Relaxed structures: Ca2SiTe4

The Ca and Si atoms of Ca2SiTe4 were arranged in different patterns on the sites that they share. All patterns used one cell of 14 atoms with 6 of these sites, and the atoms and the lattice relaxed.

Ca2SiTe4 (P2/m), relaxed in PBEsol (GPAW):
{"group": "P2/m", "cell": {"a": 7.52, "b": 3.774, "c": 7.552, "beta": 106.3}, "sites": [["Ca", "1c", 0, 0, 0.5], ["Ca", "1h", 0.5, 0.5, 0.5], ["Si", "1d", 0.5, 0, 0], ["Te", "2m", 0.2351, 0, 0.2154], ["Te", "2n", 0.2722, 0.5, 0.7878]]}

Ca2SiTe4 (Imma), Imma order with 46% unlike pairs, unstable to distortion according to a learned potential, relaxed in PBEsol (GPAW):
{"group": "Imma", "cell": {"a": 7.397, "b": 9.178, "c": 12.231}, "sites": [["Ca", "4b", 0, 0, 0.5], ["Ca", "4c", 0.25, 0.25, 0.25], ["Si", "4d", 0.25, 0.25, 0.75], ["Te", "8h", 0, 0.0298, 0.7521], ["Te", "8i", 0.2142, 0.25, 0.9911]]}
